Relaxed crystal structures

Cs4(CN)Br3 (R3m), relaxed in r2SCAN:
{"group": "R3m", "cell": {"a": 10.167, "c": 13.026}, "sites": [["Cs", "3a", 0, 0, 0.5], ["Cs", "9b", 0.5016, 0.4984, 0.4983], ["Br", "9b", 0.5, 0.5, -0.0001], ["C", "3a", 0, 0, 0.965], ["N", "3a", 0, 0, 0.0548]]}

Cs9(CN)2Cl7 (P31m), relaxed in r2SCAN:
{"group": "P31m", "cell": {"a": 10.026, "c": 7.55}, "sites": [["Cs", "1a", 0, 0, 0.5], ["Cs", "2b", "1/3", "2/3", 0.5014], ["Cs", "3c", 0.3309, 0, 0.8288], ["Cs", "3c", 0.6649, 0, 0.1749], ["Cl", "1a", 0, 0, 0.0026], ["Cl", "3c", 0.3302, 0, 0.3332], ["Cl", "3c", 0.6679, 0, 0.6738], ["C", "2b", "1/3", "2/3", 0.9343], ["N", "2b", "1/3", "2/3", 0.0891]]}

Cs9(CN)2Cl7 (Cm), relaxed in r2SCAN:
{"group": "Cm", "cell": {"a": 10.372, "b": 17.436, "c": 7.231, "beta": 92.02}, "sites": [["Cs", "2a", 0, 0, 0], ["Cs", "2a", 0.3236, 0, 0.6772], ["Cs", "2a", 0.6487, 0, 0.3531], ["Cs", "4b", 0.1576, 0.1667, 0.346], ["Cs", "4b", 0.323, 0.3337, 0.6757], ["Cs", "4b", 0.4905, 0.166, 0.0098], ["C", "4b", 0.3577, 0.3352, 0.1431], ["N", "4b", 0.2666, 0.3343, 0.2338], ["Cl", "2a", 0.3236, 0, 0.1771], ["Cl", "2a", 0.6607, 0, 0.8519], ["Cl", "2a", 0.9879, 0, 0.5016], ["Cl", "4b", 0.1632, 0.1681, 0.8419], ["Cl", "4b", 0.481, 0.1679, 0.5162]]}

RbLiC2 (P4/nmm), relaxed in r2SCAN:
{"group": "P4/nmm", "origin": 2, "cell": {"a": 4.263, "c": 8.135}, "sites": [["Li", "2a", 0.75, 0.25, 0], ["C", "2c", 0.25, 0.25, 0.1041], ["C", "2c", 0.25, 0.25, 0.2584], ["Rb", "2c", 0.25, 0.25, 0.6645]]}
